Relaxed point defects in Ca2ZnP2 (Cmc21)

Each is one defect in a periodic cell, named by the atoms that it adds and removes. Nearby atoms may have rearranged, and its site needn't be the most stable one. Unless it was free, the lattice is the bulk crystal's, which may come from another functional.

Zn in place of one P atom (Ca20P19Zn11, charge -3), relaxed in r2SCAN+rVV10:
50
Lattice="-2.027 -7.7111 -6.9459 2.027 -7.7111 6.9459 -8.108 0 6.9459" pbc="T T T"
Ca -2.014 -8.059 -3.453
Zn -3.966 -6.01 -2.403
Zn -2.02 -4.893 -1.587
P -4.072 -8.779 -1.486
Ca -2.038 -10.863 -1.306
Ca -2.023 -7.264 -0.1
Ca -6.036 -7.184 -0.079
Zn -0.002 -9.248 0.944
Zn -4.071 -9.218 0.961
Zn -8.095 -9.117 1.035
Zn -2.028 -1.471 1.015
P -2.033 -10.36 1.543
P -6.087 -10.346 1.633
P -4.075 -2.586 1.711
P 0.038 -2.556 1.731
P -2.036 -14.448 1.934
P -8.082 -6.727 1.931
P -4.061 -6.796 2.007
P 0.01 -6.81 1.997
Ca -2.017 -4.616 2.022
Ca -4.025 -12.282 2.258
Ca -6.098 -4.557 2.332
Ca 0.006 -12.241 2.456
Ca -2.013 -8.276 3.414
Ca -6.127 -8.172 3.445
Ca -4.004 -0.408 3.457
Zn -6.129 -13.98 4.465
Zn -4.015 -6.263 4.463
Zn -0.008 -6.292 4.479
Zn -8.174 -5.997 4.566
P -8.139 -12.827 5.024
P -4.145 -12.82 5.029
P -2.011 -5.107 4.995
P -5.991 -5.115 5.115
P -8.091 -8.798 5.456
P -4.046 -8.689 5.456
P 0.003 -8.699 5.47
P -6.07 -0.975 5.453
Ca -6.11 -10.896 5.703
Ca -4.028 -3.158 5.696
Ca -2.1 -10.873 5.846
Ca -8.062 -3.118 5.857
Ca -8.118 -14.883 6.908
Ca -6.127 -7.249 6.873
Ca -2.018 -7.201 6.862
Zn -4.05 -9.15 7.969
P -6.06 -10.348 8.495
P -4.072 -6.758 8.908
Ca -6.095 -4.587 9.166
Ca -6.101 -8.28 10.38

Zn in place of one P atom (Ca20P19Zn11, charge +2, atomic moments summing to 0.4 μB), relaxed in r2SCAN+rVV10:
50
Lattice="-2.027 -7.7111 -6.9459 2.027 -7.7111 6.9459 -8.108 0 6.9459" pbc="T T T"
Ca -2.002 -8.196 -3.503
Zn -4.06 -6.307 -2.425
P -2.04 -5.105 -1.901
P -4.076 -8.68 -1.509
Ca -2.035 -10.853 -1.236
Ca -2.027 -7.234 -0.076
Ca -6.11 -7.244 -0.045
Zn -8.116 -9.173 1.017
Zn -4.061 -9.166 0.984
Zn 0.009 -9.169 0.972
Zn -2.035 -1.454 1.22
P -6.078 -10.317 1.58
P -2.011 -10.306 1.597
P -4.049 -2.6 1.576
P -0.004 -2.597 1.607
P -2.036 -14.501 1.928
P -4.067 -6.725 1.938
P 0.007 -6.743 1.948
P -8.1 -6.738 1.997
Ca 0.014 -12.243 2.247
Ca -6.089 -4.561 2.241
Ca -2.029 -4.566 2.202
Ca -4.044 -12.233 2.265
Ca -2.079 -8.133 3.324
Ca -6.05 -8.208 3.411
Ca -4.105 -0.491 3.44
Zn -4.039 -6.228 4.424
Zn -0.004 -6.195 4.396
Zn -6.105 -13.961 4.475
Zn -8.09 -6.272 4.468
P -2.023 -5.083 5.015
P -4.079 -12.867 5.054
P -8.123 -12.822 5.056
P -6.054 -5.132 5.054
P -8.077 -8.676 5.438
P -3.934 -8.698 5.443
Zn -0.004 -8.663 5.529
P -6.199 -0.982 5.458
Ca -2.124 -11.013 5.75
Ca -6.094 -10.866 5.698
Ca -4.063 -3.167 5.72
Ca -8.033 -3.316 5.804
Ca -6.055 -7.232 6.874
Ca -2.112 -7.102 6.937
Ca -8.029 -14.848 6.964
Zn -4.046 -9.173 7.924
P -6.07 -10.31 8.521
P -4.057 -6.717 8.926
Ca -6.062 -4.549 9.187
Ca -6.037 -8.161 10.282

Zn in place of one P atom (Ca20P19Zn11, charge -2, atomic moments summing to 0.3 μB), relaxed in r2SCAN+rVV10:
50
Lattice="-2.027 -7.7111 -6.9459 2.027 -7.7111 6.9459 -8.108 0 6.9459" pbc="T T T"
Ca -2.018 -8.082 -3.476
Zn -3.994 -6.077 -2.438
Zn -2.019 -4.943 -1.59
P -4.062 -8.725 -1.489
Ca -2.035 -10.856 -1.294
Ca -6.053 -7.189 -0.073
Ca -2.02 -7.245 -0.095
Ca -0.012 -14.891 -0.036
Zn -4.062 -9.202 0.968
Zn -0.003 -9.232 0.958
Zn -8.095 -9.122 1.037
Zn -2.031 -1.474 1.015
P -2.026 -10.362 1.561
P -6.081 -10.34 1.615
P -4.073 -2.591 1.703
P 0.037 -2.565 1.711
P -2.045 -14.448 1.943
P -8.081 -6.731 1.947
P -4.054 -6.784 1.991
P 0.008 -6.797 1.986
Ca -2.013 -4.598 2.056
Ca -4.045 -12.278 2.248
Ca -6.081 -4.569 2.309
Ca 0 -12.281 2.431
Ca -2.015 -8.265 3.416
Ca -6.099 -8.187 3.438
Ca -4.026 -0.423 3.454
Zn -6.125 -13.968 4.475
Zn -4.014 -6.253 4.459
Zn -0.011 -6.277 4.47
Zn -8.147 -6.091 4.538
P -8.141 -12.822 5.038
P -4.136 -12.815 5.038
P -2.015 -5.096 5.009
P -6.004 -5.113 5.096
P -8.087 -8.745 5.457
P -4.054 -8.688 5.462
P 0.005 -8.699 5.468
P -6.078 -0.965 5.458
Ca -6.115 -10.886 5.719
Ca -4.032 -3.143 5.691
Ca -2.114 -10.866 5.84
Ca -8.042 -3.123 5.849
Ca -6.102 -7.236 6.884
Ca -2.024 -7.204 6.864
Zn -4.059 -9.156 7.989
P -6.073 -10.357 8.533
P -4.068 -6.755 8.918
Ca -6.088 -4.58 9.179
Ca -6.098 -8.255 10.378

One Zn vacancy (Ca40P40Zn19, charge -2), relaxed in r2SCAN+rVV10:
99
Lattice="0 0 -13.8918 10.135 7.7111 -6.9459 10.135 -7.7111 -6.9459" pbc="T T T"
P 18.231 0.979 -25.787
Ca 16.207 -0.501 -24.344
Zn 18.229 1.475 -23.302
Zn 14.158 1.409 -23.224
P 16.194 2.603 -22.667
P 14.192 -0.99 -22.299
P 18.247 -0.954 -22.304
Ca 14.166 4.548 -22.057
Ca 12.138 -3.148 -21.964
Ca 16.204 0.473 -20.859
Ca 11.994 0.259 -20.791
Zn 14.218 -1.514 -19.773
Zn 18.269 -1.458 -19.805
P 8.007 -2.649 -19.189
P 12.262 -2.649 -19.185
P 16.278 -2.622 -19.198
P 10.135 5.139 -19.224
P 14.184 0.96 -18.851
P 18.254 0.976 -18.837
P 10.134 1.131 -18.771
Ca 10.134 -4.422 -18.62
Ca 8.118 3.147 -18.607
Ca 12.152 3.147 -18.607
Ca 14.233 -4.56 -18.547
Ca 8.167 -0.506 -17.456
Ca 12.102 -0.502 -17.455
Ca 16.212 -0.486 -17.401
Ca 10.134 7.25 -17.403
Zn 6.098 1.465 -16.38
Zn 10.134 1.543 -16.381
Zn 14.171 1.465 -16.375
Zn 18.238 1.466 -16.346
P 10.134 -5.081 -15.787
P 4.053 2.622 -15.769
P 16.214 2.622 -15.767
P 8.09 2.662 -15.737
P 12.178 2.662 -15.737
P 6.081 -0.953 -15.383
P 14.188 -0.952 -15.382
P 18.24 -0.966 -15.363
P 10.135 -0.943 -15.376
Ca 8.097 -3.133 -15.179
Ca 12.172 -3.133 -15.181
Ca 6.074 4.56 -15.075
Ca 10.134 4.573 -15.083
Ca 14.193 4.561 -15.078
Ca 8.11 0.517 -13.953
Ca 12.16 0.517 -13.951
Ca 10.135 -7.181 -13.938
Ca 4.065 0.51 -13.932
Ca 16.204 0.511 -13.93
Zn 6.088 -1.46 -12.905
Zn 10.136 -1.463 -12.912
Zn 14.186 -1.46 -12.902
Zn 2.03 -1.434 -12.868
Zn 18.237 -1.436 -12.867
P 4.058 -2.611 -12.292
P 8.106 -2.64 -12.348
P 12.167 -2.641 -12.348
P 16.213 -2.613 -12.291
P 10.136 5.086 -12.249
P 2.038 0.981 -11.897
P 6.094 0.955 -11.888
P 10.135 0.979 -11.94
P 14.177 0.954 -11.884
Ca 6.076 -4.564 -11.647
Ca 14.194 -4.566 -11.649
Ca 10.136 -4.529 -11.602
Ca 8.127 3.12 -11.569
Ca 12.144 3.119 -11.568
Ca 4.062 -0.5 -10.455
Ca 8.107 -0.546 -10.489
Ca 12.164 -0.547 -10.489
Ca 10.134 7.218 -10.441
Zn 10.134 1.37 -9.4
Zn 2.038 1.476 -9.413
Zn 6.11 1.409 -9.341
P 10.133 -5.105 -8.791
P 4.074 2.602 -8.777
P 8.124 2.545 -8.722
P 12.143 2.546 -8.72
P 10.135 -1.025 -8.611
P 2.022 -0.954 -8.415
P 6.076 -0.991 -8.411
Ca 6.101 4.547 -8.166
Ca 8.131 -3.146 -8.075
Ca 10.134 4.525 -8.138
Ca 10.133 -7.217 -6.965
Ca 4.065 0.474 -6.97
Ca 8.274 0.259 -6.902
Zn 2.002 -1.46 -5.917
Zn 6.051 -1.517 -5.89
P 3.993 -2.624 -5.309
P 6.087 0.959 -4.961
P 2.016 0.975 -4.947
Ca 6.037 -4.56 -4.654
Ca 4.058 -0.487 -3.511
Zn 2.028 1.465 -2.456
P 2.028 -0.965 -1.472

One Ca vacancy (Ca39P40Zn20, charge -2), relaxed in r2SCAN+rVV10:
99
Lattice="0 0 -13.8918 10.135 7.7111 -6.9459 10.135 -7.7111 -6.9459" pbc="T T T"
P 18.172 0.943 -25.788
Ca 16.215 -0.521 -24.36
Zn 18.216 1.474 -23.362
Zn 14.186 1.472 -23.291
P 16.206 2.641 -22.688
P 14.186 -0.953 -22.313
P 18.247 -0.943 -22.307
Ca 12.162 -3.14 -22.071
Ca 14.175 4.588 -22.05
Ca 12.157 0.497 -20.872
Ca 16.228 0.509 -20.872
Zn 10.131 -1.474 -19.82
Zn 14.182 -1.465 -19.821
Zn 18.266 -1.42 -19.815
P 8.109 -2.63 -19.241
P 12.153 -2.63 -19.239
P 16.219 -2.6 -19.214
P 10.132 5.075 -19.173
Ca 10.129 -4.825 -19.103
P 10.132 0.965 -18.839
P 14.184 0.97 -18.838
P 18.254 0.992 -18.819
Ca 14.181 -4.575 -18.586
Ca 8.094 3.182 -18.583
Ca 12.168 3.181 -18.584
Ca 10.13 7.288 -17.469
Ca 8.107 -0.507 -17.413
Ca 12.155 -0.507 -17.412
Ca 16.237 -0.468 -17.385
Zn 10.131 1.473 -16.356
Zn 6.081 1.465 -16.338
Zn 14.177 1.464 -16.339
Zn 18.293 1.411 -16.145
P 10.13 -5.076 -15.944
P 8.108 2.633 -15.751
P 12.152 2.633 -15.751
P 4.052 2.616 -15.726
P 16.207 2.615 -15.727
P 6.106 -0.963 -15.372
P 10.131 -0.952 -15.36
P 14.155 -0.963 -15.371
P 18.219 -0.984 -15.379
Ca 8.139 -3.174 -15.124
Ca 12.122 -3.173 -15.123
Ca 6.087 4.573 -15.085
Ca 10.131 4.615 -15.126
Ca 14.175 4.574 -15.088
Ca 10.132 -7.105 -13.963
Ca 4.059 0.463 -13.921
Ca 8.107 0.508 -13.927
Ca 12.155 0.509 -13.927
Ca 16.202 0.464 -13.92
Zn 6.085 -1.482 -12.877
Zn 10.132 -1.465 -12.876
Zn 14.176 -1.48 -12.874
Zn 1.877 -1.315 -12.949
Zn 18.384 -1.318 -12.949
P 4.043 -2.604 -12.302
P 8.121 -2.626 -12.272
P 12.142 -2.627 -12.271
P 16.221 -2.603 -12.304
P 10.133 5.106 -12.267
P 2.089 0.944 -11.9
P 6.096 0.973 -11.891
P 10.132 0.982 -11.894
P 14.166 0.973 -11.89
Ca 6.078 -4.552 -11.608
Ca 14.185 -4.552 -11.607
Ca 8.11 3.174 -11.611
Ca 12.154 3.174 -11.609
Ca 10.132 -4.566 -11.455
Ca 4.047 -0.519 -10.469
Ca 8.107 -0.484 -10.462
Ca 12.155 -0.485 -10.46
Ca 10.131 7.238 -10.391
Zn 2.042 1.479 -9.478
Zn 6.073 1.475 -9.403
Zn 10.13 1.476 -9.396
P 4.053 2.641 -8.799
P 8.108 2.628 -8.79
P 12.152 2.627 -8.79
P 10.13 -5.098 -8.621
P 6.075 -0.951 -8.423
P 10.13 -0.95 -8.429
P 2.015 -0.941 -8.416
Ca 8.098 -3.14 -8.181
Ca 6.085 4.589 -8.161
Ca 10.13 4.628 -8.109
Ca 4.035 0.512 -6.982
Ca 8.105 0.498 -6.98
Zn 6.08 -1.466 -5.934
Zn 2 -1.42 -5.925
P 4.045 -2.601 -5.324
P 2.011 0.992 -4.927
P 6.079 0.97 -4.946
Ca 6.083 -4.575 -4.691
Ca 4.025 -0.471 -3.495
Zn 1.967 1.41 -2.256
P 2.043 -0.985 -1.487
